Relaxed surfaces of VO2 (C2/m)

Miller indices refer to the conventional cell with roughly a = 14.9 Å, b = 3.6 Å, c = 12.1 Å, beta = 118.8°. A slab's termination, or an adsorbate's site, needn't be the most stable one. Unless it was free, the lattice is the bulk crystal's, which may come from another functional.

A (100) slab (32 O and 16 V atoms, net moment 16 μB), relaxed in r2SCAN with the first 18 atoms held:
48
Lattice="3.7101 0 0 0 12.0631 0 0 0 26.6025" pbc="T T F"
V 1.855 11.555 10.931
O 0 2.643 10.956
O 1.855 7.302 11.238
V 1.855 2.404 11.482
O 0 5.408 11.617
O 1.855 10.071 11.667
V 1.855 5.554 11.993
O 1.855 0.91 12.227
O 1.855 3.686 12.834
O 1.855 6.008 13.768
O 1.855 8.784 14.375
V 1.855 4.14 14.609
O 1.855 11.686 14.935
O 0 4.285 14.986
V 1.855 7.289 15.121
O 1.855 2.391 15.364
O 0 7.05 15.647
V 1.855 10.202 15.671
O 0 9.457 7.332
O 0 0.372 7.855
V 0 8.028 8.236
O 0 3.283 8.447
O 1.855 7.892 8.577
V 0 10.947 8.604
O 0 6.027 8.729
O 1.855 10.678 9.144
V 0 1.795 9.187
O 1.855 1.514 9.692
V 0 4.736 9.753
O 0 8.938 9.867
O 1.855 4.438 10.243
V 1.855 8.677 10.344
O 0 11.817 10.385
O 0 9.94 16.217
V 1.855 1.016 16.259
O 1.855 5.255 16.36
O 0 0.756 16.735
V 0 4.958 16.849
O 1.855 8.179 16.91
V 0 7.899 17.416
O 1.855 11.078 17.458
O 0 3.666 17.873
O 1.855 1.801 18.026
V 0 10.81 17.998
O 0 6.411 18.156
V 0 1.666 18.366
O 0 9.321 18.747
O 0 0.237 19.271

A (20-1) slab (32 O and 16 V atoms, net moment 16 μB), relaxed in r2SCAN:
48
Lattice="3.7101 0 0 1.855 10.6575 0 0 0 30.3287" pbc="T T F"
O 3.71 9.925 7.134
O 3.71 7.59 8.585
V 3.71 9.556 8.648
O 1.855 9.582 9.243
O 1.855 0.68 9.563
O 3.71 4.929 9.916
V 3.71 0.77 10.103
V 3.71 6.862 10.07
O 1.855 6.944 10.636
O 3.71 8.575 11.014
O 3.71 2.354 11.126
V 3.71 4.18 11.409
V 1.855 8.672 11.552
O 1.855 10.567 11.738
O 1.855 4.312 11.967
O 3.71 5.954 12.308
V 3.71 1.424 12.914
V 1.855 6.045 12.884
O 1.855 7.966 13.058
O 1.855 1.692 13.155
O 3.71 3.318 13.623
V 1.855 3.382 14.188
O 1.855 5.321 14.374
O 3.71 0.404 14.581
O 1.855 2.859 15.748
O 1.855 8.599 15.955
V 1.855 10.538 16.141
O 3.71 10.602 16.706
O 3.71 1.571 17.173
O 1.855 5.954 17.27
V 1.855 1.838 17.415
V 1.855 7.875 17.445
O 3.71 7.966 18.021
O 1.855 9.608 18.362
O 1.855 3.353 18.591
V 1.855 5.248 18.777
V 3.71 9.74 18.92
O 1.855 0.908 19.203
O 3.71 5.345 19.314
O 1.855 6.976 19.693
V 1.855 2.493 20.226
V 3.71 7.058 20.258
O 3.71 8.99 20.413
O 3.71 2.582 20.766
O 1.855 4.338 21.085
V 3.71 4.364 21.681
O 3.71 6.33 21.744
O 3.71 3.995 23.195

A (110) slab (48 O and 24 V atoms, net moment 24 μB), relaxed in r2SCAN:
72
Lattice="7.6523 0 0 -1.9642 10.6379 0 0 0 24.3353" pbc="T T F"
O -0.155 10.217 7.328
O -1.356 7.484 7.496
O 0.26 4.22 7.602
O 1.107 7.119 7.576
O 5.606 4.927 7.742
O 4.995 2.022 7.788
O 2.537 9.746 7.79
V -0.2 5.917 7.891
V 1.006 8.894 7.896
V 6.5 3.181 8.129
O 7.342 1.427 8.265
V 5.686 0.325 8.457
O 5.115 9.703 8.702
V 1.021 0.23 8.756
V 5.714 7.968 9.006
O 2.45 1.528 9.074
O 3.42 4.138 9.125
O 4.168 6.856 9.067
V 4.685 5.244 9.249
V 3.882 2.285 9.389
O 0.004 8.981 9.427
O -0.919 6.204 9.608
O 5.869 3.468 9.792
O 5.014 0.701 9.99
O 0.864 0.179 10.725
O 5.796 8.09 11.001
O 4.855 5.298 11.182
O 3.959 2.477 11.343
V 0.034 9.322 11.367
V -0.816 6.493 11.522
V 5.887 3.695 11.727
O 1.46 10.111 11.671
O 0.514 7.449 11.751
O -0.418 4.666 11.939
V 4.826 0.748 11.992
O 6.423 1.941 12.065
V 0.128 0.694 12.343
O 4.219 10.14 12.27
O 3.408 7.415 12.397
O 2.476 4.631 12.585
V 4.755 8.385 12.608
O 1.53 1.969 12.664
V 3.806 5.588 12.813
V 2.956 2.758 12.968
O -0.969 9.604 12.992
O 5.788 6.783 13.154
O 4.847 3.991 13.334
O 4.09 1.264 13.611
O -0.06 0.741 14.345
O 4.773 8.613 14.543
O 3.909 5.877 14.727
O 2.986 3.099 14.908
V -0.892 9.796 14.946
V 5.957 6.836 15.086
O -0.43 7.943 15.21
V 4.928 4.112 15.33
O 6.474 5.225 15.268
O 0.54 10.552 15.261
V 3.933 1.213 15.579
O 5.527 2.377 15.634
V 6.92 1.118 15.879
O 5.265 0.016 16.07
V 4.142 8.9 16.206
V 1.983 3.187 16.44
V 3.19 6.164 16.444
O 0.452 2.335 16.545
O 5.647 10.058 16.547
O 5.036 7.154 16.593
O 2.73 7.861 16.733
O 4.346 4.596 16.84
O 1.883 4.962 16.759
O 3.145 1.864 17.007

A (111) slab (64 O and 32 V atoms, net moment 32 μB), relaxed in r2SCAN:
96
Lattice="7.6523 0 0 -2.8636 11.677 0 0 0 27.2901" pbc="T T F"
O 5.152 5.99 6.388
V 5.396 4.632 7.364
O 3.861 3.662 7.534
O 0.792 1.369 7.749
O 5.33 8.406 7.695
O 2.675 6.119 7.91
V 4.183 6.916 7.891
O 6.351 3.192 7.972
O 3.509 0.929 8.341
V 4.638 2.167 8.61
V 1.811 0.169 8.668
O 1.332 3.803 8.83
O 4.721 10.803 8.754
O 5.064 5.645 8.912
O -0.578 10.17 8.907
V 0.057 2.368 9.025
V 2.809 4.513 8.964
V -2.072 9.147 9.224
O 6.087 1.201 9.435
O 3.913 7.845 9.64
O 3.953 3.182 9.924
O 1.263 1.003 10.147
V 3.692 11.29 10.135
O 2.377 10.291 10.212
O -1.28 7.665 10.376
O 2.983 5.296 10.688
V 5.11 6.631 10.659
O -0.073 2.946 10.888
O 4.8 9.887 11.014
V 2.95 8.661 11.168
O 1.611 7.677 11.3
O 5.537 5.015 11.524
V 3.942 3.828 11.781
O 6.777 0.367 11.866
V 1.112 1.716 11.899
O 2.508 2.579 12.038
O 4.073 7.34 12.1
O 0.633 5.205 12.21
V 2.051 6.043 12.193
V -0.825 3.927 12.302
O 5.243 2.723 12.493
O 1.518 0.004 12.726
V 4.981 10.681 12.823
O 3.029 9.501 12.941
O 3.281 4.821 13.164
V 5.814 1.188 13.384
O 0.044 2.369 13.365
O 4.466 0.192 13.546
O -2.211 9.094 13.744
O 2.212 6.917 13.925
V 4.095 8.098 13.906
O -1.025 4.465 14.126
O 4.015 11.461 14.349
V 2.063 10.282 14.467
O 0.738 9.281 14.564
O 4.665 6.562 14.798
V 3.081 5.359 14.988
V 0.205 3.243 15.097
O 1.623 4.081 15.08
O 5.835 1.945 15.19
O -0.252 6.707 15.252
V 1.144 7.57 15.391
O 3.131 8.919 15.425
V 5.967 5.458 15.509
O 4.371 4.271 15.766
O 0.645 1.608 15.99
V 6.958 0.625 16.122
O 2.245 11.076 16.276
O 2.329 6.34 16.402
V 4.798 2.655 16.632
O -0.728 3.99 16.602
O 3.536 1.62 16.914
O 0.993 8.283 17.143
O 4.668 10.671 17.078
V 3.352 9.672 17.156
O 5.955 6.104 17.366
O 5.996 1.441 17.65
O 3.821 8.084 17.856
V 4.328 0.139 18.066
V -0.553 4.773 18.326
V 2.199 6.918 18.265
O 4.844 3.641 18.378
O -0.03 10.793 18.383
O 0.924 5.483 18.46
O 2.324 10.16 18.536
V 0.445 9.117 18.622
V 5.27 7.119 18.68
O -1.254 8.357 18.949
O 3.557 6.094 19.318
V 5.725 2.369 19.399
O -0.42 3.167 19.38
O 1.464 7.917 19.541
O 4.578 0.88 19.595
O 6.047 5.624 19.756
V 4.513 4.653 19.926
O 4.756 3.295 20.902

A (312) slab (80 O and 40 V atoms, net moment 40 μB), relaxed in r2SCAN:
120
Lattice="9.2783 0 0 0.2406 14.1605 0 0 0 25.0633" pbc="T T F"
O 2.943 7.613 6.715
O 5.678 3.537 7.088
O 3.653 0.928 7.161
O 1.393 12.613 7.265
O 0.168 7.519 7.385
V 1.473 8.614 7.509
O 2.641 10.233 7.503
V 4.547 2.376 7.769
V 2.622 13.949 7.84
O 7.924 11.931 8.002
O 1.691 5.369 8.087
V 3.019 6.613 8.108
O 8.225 2.612 8.176
V 9.091 13.144 8.246
O 0.82 0.629 8.289
O 8.036 5.236 8.397
O 3.369 3.293 8.464
V 6.925 3.638 8.533
V 2.04 11.317 8.63
O 0.497 9.909 8.704
V 9.338 6.201 8.782
O 5.695 1.951 8.987
O 3.181 12.832 8.984
O 2.097 7.91 9.093
O 3.977 5.874 9.419
O 7.922 0.123 9.537
O 6.998 9.452 9.524
V 8.123 10.682 9.498
V 9.231 1.797 9.586
V 2.339 4.314 9.721
O 0.492 12.282 9.722
O 1.167 3.001 9.807
O 8.822 7.43 10.145
O 6.238 4.342 10.175
O 5.504 13.754 10.315
V 6.338 0.884 10.429
O 1.042 5.559 10.398
V 1.294 9.141 10.41
O 2.414 10.355 10.358
O 7.861 2.431 10.688
O 6.094 7.041 10.841
O 7.44 11.844 10.91
V 4.895 5.507 11.001
V 7.27 8.185 11.007
O 0.596 0.566 11.113
O 3.486 4.017 11.122
O 8.965 9.885 11.127
V 9.038 13.492 11.154
O 4.779 11.25 11.696
V 5.816 12.537 11.716
O 5.538 2.034 11.75
V 7.163 3.742 11.767
V 0.28 6.452 11.831
O 1.602 7.951 11.823
O 8.324 4.888 11.936
O 7.207 0.117 11.995
O 6.64 9.38 12.429
O 2.872 1.625 12.489
V 3.976 2.875 12.522
O 4.023 6.403 12.454
V 8.281 10.998 12.541
O 5.618 4.494 12.635
O 8.234 7.471 12.61
O 9.385 12.248 12.574
O 3.934 8.986 13.128
O 5.05 13.756 13.068
O 1.377 5.922 13.24
V 2.699 7.421 13.232
V 6.441 1.337 13.347
V 5.094 10.131 13.296
O 6.719 11.84 13.313
O 7.479 2.624 13.367
V 3.22 0.381 13.909
O 3.293 3.988 13.936
O 8.771 9.857 13.942
O 2.383 13.307 13.95
V 4.987 5.688 14.056
V 7.363 8.366 14.062
O 4.818 2.029 14.153
O 6.163 6.833 14.222
O 4.397 11.442 14.375
V 5.92 12.99 14.634
O 6.753 0.119 14.748
O 0.565 3.519 14.705
V 1.686 4.733 14.653
O 1.938 8.314 14.665
O 3.435 6.443 14.918
O 6.019 9.531 14.888
O 2.488 1.591 15.341
V 0.64 9.559 15.342
O 1.812 10.873 15.257
O 5.259 4.422 15.539
V 3.027 12.076 15.477
O 4.336 13.751 15.526
V 4.135 3.191 15.565
O 8.28 7.999 15.645
O 0.883 5.964 15.97
O 9.077 1.042 16.079
O 6.562 11.923 16.076
V 2.92 7.673 16.282
V 0.94 2.557 16.433
O 2.482 3.965 16.359
V 5.333 10.235 16.53
O 8.889 10.58 16.599
O 4.221 8.637 16.667
V 3.167 0.729 16.817
O 2.159 13.245 16.774
O 4.033 11.262 16.887
V 9.239 7.26 16.956
O 1.288 8.504 16.976
O 4.333 1.942 17.062
V 0.598 14.084 17.223
V 7.711 11.497 17.294
O 0.338 3.64 17.56
V 1.507 5.259 17.554
O 2.811 6.355 17.679
O 1.586 1.26 17.798
O 8.605 12.945 17.902
O 6.58 10.336 17.975
O 9.315 6.26 18.348

A (10-1) slab (32 O and 16 V atoms, net moment 16 μB), relaxed in r2SCAN:
48
Lattice="3.7101 0 0 0 13.852 0 0 0 26.2304" pbc="T T F"
O 0 8.317 7.187
O 1.855 2.6 8.061
O 1.855 12.969 8.334
O 0 10.83 8.521
V 0 2.958 8.559
O 0 1.115 8.732
V 0 8.875 8.65
V 1.855 0.742 8.858
V 1.855 11.224 8.999
O 1.855 9.258 9.096
O 0 7.196 9.719
O 0 3.655 10.091
O 1.855 0.863 10.627
O 1.855 11.425 10.647
O 0 9.351 11.187
V 0 7.385 11.37
V 1.855 9.75 11.586
O 1.855 7.784 11.818
O 1.855 3.371 11.988
V 0 3.851 11.965
V 1.855 1.502 12.236
O 0 5.633 12.161
O 0 1.849 12.567
O 1.855 13.502 13.022
O 1.855 9.981 13.209
O 0 7.782 13.663
V 1.855 8.129 13.994
O 0 3.999 14.069
O 1.855 6.26 14.242
V 0 5.78 14.266
O 1.855 1.847 14.412
V 1.855 13.734 14.645
V 0 2.246 14.861
O 0 0.28 15.044
O 1.855 8.768 15.603
O 1.855 12.059 15.583
O 0 5.976 16.139
O 0 2.435 16.511
O 1.855 0.373 17.134
V 1.855 12.259 17.232
V 1.855 8.889 17.373
O 0 8.517 17.498
V 0 0.756 17.58
V 0 6.673 17.672
O 0 12.653 17.709
O 1.855 10.514 17.896
O 1.855 7.032 18.169
O 0 1.314 19.044

A (101) slab (64 O and 32 V atoms, net moment 32 μB), relaxed in r2SCAN:
96
Lattice="3.7101 0 0 0 23.2398 0 0 0 27.6481" pbc="T T F"
O 1.855 18.199 6.739
O 0 20.226 6.984
O 0 0.504 7.119
V 1.855 19.618 7.407
V 0 22.105 7.588
O 1.855 21.738 7.697
O 0 3.722 8.211
V 0 2.039 8.317
O 1.855 10.952 8.27
O 0 8.91 8.485
O 1.855 1.666 8.633
O 0 12.596 8.685
V 1.855 12.931 8.718
O 1.855 14.614 8.732
V 0 10.455 8.772
O 1.855 19.46 9.177
O 0 21.785 9.381
V 1.855 21.432 9.841
V 0 4.488 10.023
O 0 1.986 10.205
O 0 6.149 10.158
O 1.855 3.984 10.349
V 1.855 1.51 10.533
O 0 10.696 10.482
O 1.855 12.749 10.55
V 1.855 15.124 10.621
O 1.855 16.763 10.555
O 1.855 23.124 10.733
O 0 14.531 10.91
V 0 12.47 11.042
V 1.855 18.681 10.996
O 0 18.502 11.407
O 1.855 20.572 11.449
O 0 4.343 11.989
V 0 6.681 12.044
O 1.855 2.202 12.315
V 1.855 3.862 12.308
O 1.855 6.176 12.334
O 0 8.309 12.329
O 1.855 14.73 12.561
O 0 12.575 12.81
V 0 14.674 13.014
O 1.855 18.6 13.127
O 0 16.513 13.325
V 0 18.176 13.339
V 1.855 20.83 13.319
O 1.855 22.488 13.491
O 0 20.364 13.611
O 0 6.433 14.037
O 1.855 4.309 14.158
V 1.855 5.967 14.329
V 0 8.621 14.309
O 0 10.284 14.323
O 1.855 8.197 14.522
V 0 12.123 14.634
O 0 14.222 14.838
O 1.855 12.068 15.087
O 1.855 1.356 15.333
O 0 18.489 15.319
O 1.855 20.621 15.314
V 1.855 22.935 15.341
V 0 20.116 15.604
O 0 22.455 15.659
O 1.855 6.226 16.199
O 0 8.296 16.241
V 0 14.328 16.606
V 1.855 8.117 16.652
O 0 12.267 16.738
O 1.855 3.673 16.915
V 1.855 11.673 17.027
V 1.855 2.047 17.115
O 1.855 10.035 17.093
O 1.855 14.048 17.098
O 0 16.101 17.166
O 1.855 22.814 17.299
O 0 1.572 17.443
O 0 20.649 17.49
V 0 22.31 17.625
V 1.855 5.366 17.807
O 0 5.013 18.267
O 1.855 7.337 18.471
O 1.855 12.184 18.916
V 1.855 13.867 18.93
V 0 16.343 18.876
O 1.855 1.892 19.015
O 0 14.202 18.963
O 0 17.887 19.163
V 0 1.518 19.331
O 1.855 15.845 19.378
O 0 23.076 19.437
O 1.855 5.059 19.951
V 0 4.692 20.06
V 1.855 7.18 20.241
O 0 3.054 20.529
O 0 6.572 20.664
O 1.855 8.599 20.909

A (510) slab (80 O and 40 V atoms, net moment 40 μB), relaxed in r2SCAN:
120
Lattice="11.8805 0 0 3.6637 11.4933 0 0 0 26.6854" pbc="T T F"
O 1.221 0.061 7.561
O 14.142 10.837 7.628
O 13.593 8.066 7.9
O 4.244 9.021 7.978
V 11.695 0.703 8.281
O 13.095 5.159 8.275
O 3.912 6.171 8.361
O 12.274 2.521 8.462
V 14.447 9.399 8.476
O 3.191 3.215 8.879
V 13.917 6.455 8.916
V 5.615 10.376 8.873
V 4.836 7.61 9.211
O 6.252 8.667 9.3
V 1.386 3.538 9.35
O 3.137 0.298 9.464
O 7.71 0.397 9.609
O 10.377 1.11 9.676
O 3.969 10.923 9.699
V 4.361 4.83 9.821
O 10.667 8.979 9.935
O 3.256 8.08 10.035
O 13.391 9.874 10.041
V 3.517 1.824 10.141
O 5.359 6.107 10.309
V 8.66 1.541 10.428
O 2.651 5.28 10.414
O 10.035 6.1 10.356
O 12.729 7.041 10.383
O 4.919 3.235 10.586
O 9.312 3.402 10.569
V 11.531 10.235 10.613
O 12.108 4.164 10.827
O 1.986 2.418 10.862
V 10.897 7.371 10.996
V 11.016 0.01 11.115
V 10.273 4.474 11.411
V 13.976 8.669 11.482
O 4.491 1.13 11.663
O 7.317 2.039 11.748
O 9.177 0.376 11.773
V 13.336 5.836 11.845
O 11.876 1.122 11.966
O 12.158 9.036 12.046
O 7.706 9.929 12.119
O 10.374 10.811 12.097
O 14.858 9.885 12.178
V 5.617 2.629 12.265
V 12.605 2.844 12.339
O 11.54 6.207 12.442
O 2.312 7.099 12.527
O 7.14 7.102 12.468
O 9.801 8.01 12.491
O 6.451 4.353 12.657
V 8.601 11.209 12.74
O 1.807 4.367 12.92
O 9.209 5.157 12.897
O 10.963 3.447 12.952
V 8.001 8.351 13.147
V 7.985 1.011 13.237
V 7.381 5.452 13.448
V 11.029 9.605 13.539
O 4.403 3.016 13.733
O 6.157 1.306 13.788
O 1.679 2.096 13.766
V 10.429 6.747 13.946
O 8.915 2.11 14.028
O 3.825 0.257 14.243
O 9.228 9.946 14.194
O 4.837 10.858 14.158
O 11.889 10.855 14.217
V 2.761 3.619 14.346
V 9.749 3.834 14.421
O 4.172 8.071 14.507
O 8.655 7.145 14.588
O 11.324 8.027 14.567
O 6.872 8.921 14.639
O 3.489 5.341 14.72
V 2.03 0.627 14.841
O 8.049 4.424 14.937
O 6.189 6.087 14.913
O 10.875 5.333 15.022
V 5.054 9.288 15.203
V 5.093 1.989 15.275
V 4.35 6.453 15.57
V 8.133 10.586 15.689
O 1.5 4.045 15.823
O 3.258 2.3 15.858
O 6.054 3.061 16.117
O 10.447 3.229 16.1
V 7.499 7.722 16.072
O 5.331 0.363 16.329
O 0.834 1.183 16.272
V 6.706 4.922 16.257
O 6.3 10.915 16.302
O 10.007 0.356 16.376
V 11.848 4.639 16.544
O 5.638 8.082 16.644
O 3.893 9.876 16.65
O 8.362 8.978 16.751
V 11.005 1.633 16.865
O 4.989 5.353 17.01
O 3.18 7.033 16.987
O 7.656 6.066 17.077
O 12.228 6.165 17.222
V 2.1 2.925 17.335
O 12.777 9.29 17.386
V 14.194 10.347 17.474
V 1.448 0.008 17.769
O 12.175 3.248 17.806
V 13.415 7.581 17.813
O 3.092 3.942 18.224
V 4.582 8.557 18.209
O 11.454 0.292 18.324
O 2.27 1.304 18.41
V 3.671 5.76 18.404
O 2.905 8.936 18.707
O 5.437 9.89 18.786
O 2.265 6.402 19.125
O 4.888 7.119 19.058

A (40-1) slab (48 O and 24 V atoms, net moment 24 μB), relaxed in r2SCAN with the first 32 atoms held:
72
Lattice="3.7101 0 0 1.855 21.5194 0 0 0 27.3306" pbc="T T F"
O 1.855 15.547 11.343
V 3.71 21.284 11.46
O 1.855 12.611 11.684
O 1.855 7.286 11.752
O 1.855 9.781 11.942
O 1.855 4.456 12.01
V 1.855 17.303 12.233
O 1.855 1.52 12.351
V 1.855 14.354 12.492
O 3.71 17.188 12.717
V 1.855 11.411 12.845
O 3.71 20.27 12.776
O 3.71 14.263 13.059
V 1.855 8.254 13.307
O 3.71 11.342 13.419
O 3.71 8.506 13.622
O 1.855 18.579 13.708
O 1.855 15.743 13.912
V 3.71 18.831 14.024
O 1.855 12.822 14.272
V 3.71 15.674 14.485
O 1.855 6.814 14.554
O 1.855 9.897 14.614
V 3.71 12.731 14.839
O 1.855 4.045 14.98
V 3.71 9.782 15.097
O 1.855 1.109 15.321
O 3.71 17.303 15.389
O 3.71 14.474 15.647
O 3.71 19.799 15.579
V 1.855 5.801 15.87
O 3.71 11.538 15.988
O 3.71 8.237 7.174
O 3.71 5.545 7.688
O 3.71 2.571 7.99
O 1.855 21.068 8.401
V 3.71 7.357 8.462
V 3.71 4.341 8.824
O 1.855 7.173 9.042
V 3.71 1.37 9.144
O 1.855 4.227 9.392
V 1.855 19.976 9.693
O 1.855 1.277 9.751
O 3.71 8.728 9.924
O 3.71 19.952 10.065
O 3.71 5.671 10.282
V 1.855 8.646 10.465
O 3.71 2.755 10.572
V 1.855 5.599 10.814
O 1.855 18.237 10.871
O 1.855 21.372 10.945
V 1.855 2.677 11.166
V 1.855 2.888 16.164
O 3.71 5.713 16.386
O 3.71 8.848 16.459
V 3.71 21.486 16.517
O 3.71 2.81 16.759
V 3.71 18.439 16.865
O 1.855 21.413 17.048
O 1.855 7.133 17.266
O 1.855 18.357 17.406
O 1.855 4.288 17.579
V 3.71 7.108 17.638
O 1.855 1.338 17.938
V 3.71 4.195 18.187
O 3.71 19.912 18.289
V 3.71 1.225 18.506
O 3.71 6.016 18.93
V 1.855 19.727 18.868
O 3.71 2.994 19.341
O 3.71 0.021 19.642
O 1.855 18.848 20.157

A (201) slab (48 O and 24 V atoms, net moment 24 μB), relaxed in r2SCAN:
72
Lattice="3.7101 0 0 1.855 16.9613 0 0 0 28.0214" pbc="T T F"
O 1.855 14.148 7.261
O 3.71 12.042 7.547
V 1.855 12.485 7.606
O 1.855 10.424 7.715
O 1.855 6.552 8.071
V 3.71 10.149 8.293
V 3.71 6.562 8.446
O 3.71 8.492 8.433
O 3.71 4.535 8.546
O 1.855 16.755 8.763
V 1.855 15.114 8.942
O 3.71 14.546 9.348
O 1.855 12.724 9.439
O 3.71 10.768 9.872
V 3.71 12.659 10.035
O 3.71 2.266 10.192
V 3.71 4.21 10.16
O 3.71 6.272 10.237
V 3.71 0.656 10.59
O 1.855 4.159 10.658
O 1.855 0.171 10.943
O 1.855 15.324 10.875
V 3.71 15.172 11.422
O 3.71 13.208 11.589
O 3.71 8.585 11.917
V 3.71 6.909 11.995
O 3.71 4.645 12.276
O 1.855 6.492 12.375
O 3.71 0.659 12.519
V 1.855 4.218 12.59
V 1.855 0.711 13.03
O 1.855 2.584 12.963
O 3.71 15.493 13.171
O 3.71 11.029 13.582
V 3.71 9.379 13.659
O 3.71 7.048 13.998
O 1.855 8.941 14.023
O 1.855 4.96 14.439
V 1.855 6.611 14.362
O 1.855 0.497 14.85
V 3.71 15.279 14.991
O 3.71 13.405 15.058
V 3.71 11.772 15.431
O 1.855 15.331 15.503
O 3.71 9.498 15.646
O 1.855 11.345 15.746
V 1.855 9.081 16.026
O 1.855 7.404 16.105
O 1.855 2.782 16.432
V 1.855 0.818 16.6
O 3.71 0.666 17.146
O 3.71 15.819 17.078
O 3.71 11.831 17.364
V 1.855 15.334 17.431
O 1.855 9.718 17.784
O 1.855 13.724 17.83
V 1.855 11.78 17.862
V 1.855 3.331 17.986
O 1.855 5.222 18.15
O 3.71 3.266 18.582
O 1.855 1.444 18.673
V 3.71 0.876 19.079
O 1.855 16.196 19.258
O 1.855 11.455 19.475
O 1.855 7.498 19.588
V 1.855 9.428 19.575
V 1.855 5.841 19.729
O 3.71 9.438 19.95
O 3.71 5.565 20.307
V 3.71 3.505 20.416
O 1.855 3.948 20.475
O 3.71 1.842 20.76

A (312) slab (80 O and 40 V atoms, net moment 40 μB), relaxed in r2SCAN:
120
Lattice="9.2783 0 0 0.2406 14.1605 0 0 0 25.6399" pbc="T T F"
O 0.295 13.525 6.957
O 5.863 14.031 7.201
O 8.901 6.836 7.408
O 7.559 2.811 7.461
O 6.077 6.835 7.524
V 6.656 1.181 7.584
O 7.383 11.949 7.766
O 8.396 9.437 7.864
O 4.07 4.156 7.965
V 7.433 7.833 8.124
V 8.746 13.019 8.216
V 4.993 5.575 8.302
O 4.635 11.398 8.514
V 5.752 12.601 8.601
O 5.672 2.038 8.838
V 0.262 6.389 8.948
O 7.582 0.269 8.955
O 1.581 7.866 8.96
V 7.436 3.588 9.075
O 8.693 4.683 9.092
V 8.072 10.57 9.105
O 0.207 11.839 9.223
O 2.961 1.737 9.421
O 6.502 9.153 9.369
V 4.109 2.928 9.492
O 5.985 4.682 9.616
O 4.11 6.494 9.561
O 8.113 7.274 9.732
O 3.765 9.094 10.037
O 5.244 13.862 10.009
V 5.033 10.174 10.149
O 6.616 11.704 10.099
V 2.63 7.601 10.233
O 1.431 5.939 10.339
O 7.653 2.548 10.4
V 6.481 1.063 10.489
O 8.594 9.804 10.819
O 2.451 13.422 10.822
V 3.34 0.471 10.885
O 3.507 4.127 10.897
O 4.935 2.088 11.121
V 7.219 8.396 11.126
V 4.968 5.739 11.178
O 6.118 6.913 11.405
O 4.368 11.5 11.368
O 6.868 -0.001 11.716
O 0.757 3.641 11.719
V 5.846 12.698 11.676
V 1.893 4.89 11.76
O 1.8 8.404 11.782
O 5.887 9.528 11.806
O 3.406 6.505 11.942
O 1.601 11.057 12.081
V 0.435 9.585 12.243
O 2.622 1.636 12.272
V 2.825 12.167 12.309
O 4.412 13.805 12.448
V 4.291 3.245 12.536
O 5.409 4.471 12.587
O 8.37 7.996 12.577
O 9.21 1.188 13.053
V 1.05 2.414 13.104
O 6.49 11.823 13.063
O 1.17 6.014 13.191
V 2.757 7.652 13.331
O 2.719 4.022 13.368
V 5.146 10.234 13.396
O 3.981 8.762 13.559
O 2.176 13.315 13.698
O 8.973 10.291 13.834
V 3.448 0.769 13.88
O 4.584 2.018 13.92
O 7.751 5.66 13.924
O 3.781 11.415 13.857
V 9.014 7.121 13.964
O 8.742 12.906 14.235
O 1.214 8.319 14.272
O 0.406 3.57 14.519
V 7.641 11.423 14.514
V 0.614 14.08 14.462
O 1.834 1.532 14.743
V 2.002 5.187 14.755
O 3.131 6.398 14.818
O 6.266 10.015 14.821
O 6.967 3.111 15.24
V 8.139 4.596 15.151
O 4.15 13.88 15.301
V 2.952 12.218 15.406
O 8.244 8.115 15.54
V 0.549 9.645 15.491
O 0.338 5.957 15.63
O 1.817 10.725 15.603
O 6.747 12.545 15.908
O 8.635 0.977 16.024
V 1.232 2.73 16.148
O 1.472 13.325 16.079
O 2.381 3.922 16.219
O 8.358 10.667 16.271
O 5.374 7.98 16.416
O 5.926 0.976 16.548
V 6.788 9.249 16.534
V 7.183 2.07 16.565
O 7.037 5.39 16.685
O 4.001 11.953 16.68
V 5.32 13.43 16.691
O 8.947 3.621 16.802
V 9.108 7.218 17.038
O 0.947 8.421 17.126
V 0.348 0.083 17.338
V 6.113 6.8 17.423
V 7.427 11.986 17.516
O 1.271 1.503 17.675
O 6.464 10.383 17.775
O 7.477 7.871 17.874
V 7.964 4.477 18.056
O 8.783 12.984 18.115
O 7.06 2.848 18.179
O 5.959 12.983 18.231
O 8.997 5.788 18.439
O 5.287 6.294 18.683
